Relaxed crystal structures

ScPd2Si (Cmcm), relaxed in r2SCAN:
{"group": "Cmcm", "cell": {"a": 3.651, "b": 9.88, "c": 7.051}, "sites": [["Sc", "4c", 0, 0.0481, 0.25], ["Pd", "8f", 0, 0.3593, 0.0523], ["Si", "4c", 0, 0.7661, 0.25]]}

YbPd2Pb (Fm-3m), relaxed in r2SCAN:
{"group": "Fm-3m", "cell": {"a": 6.82}, "sites": [["Yb", "4a", 0, 0, 0], ["Pd", "8c", 0.25, 0.25, 0.25], ["Pb", "4b", 0.5, 0.5, 0.5]]}
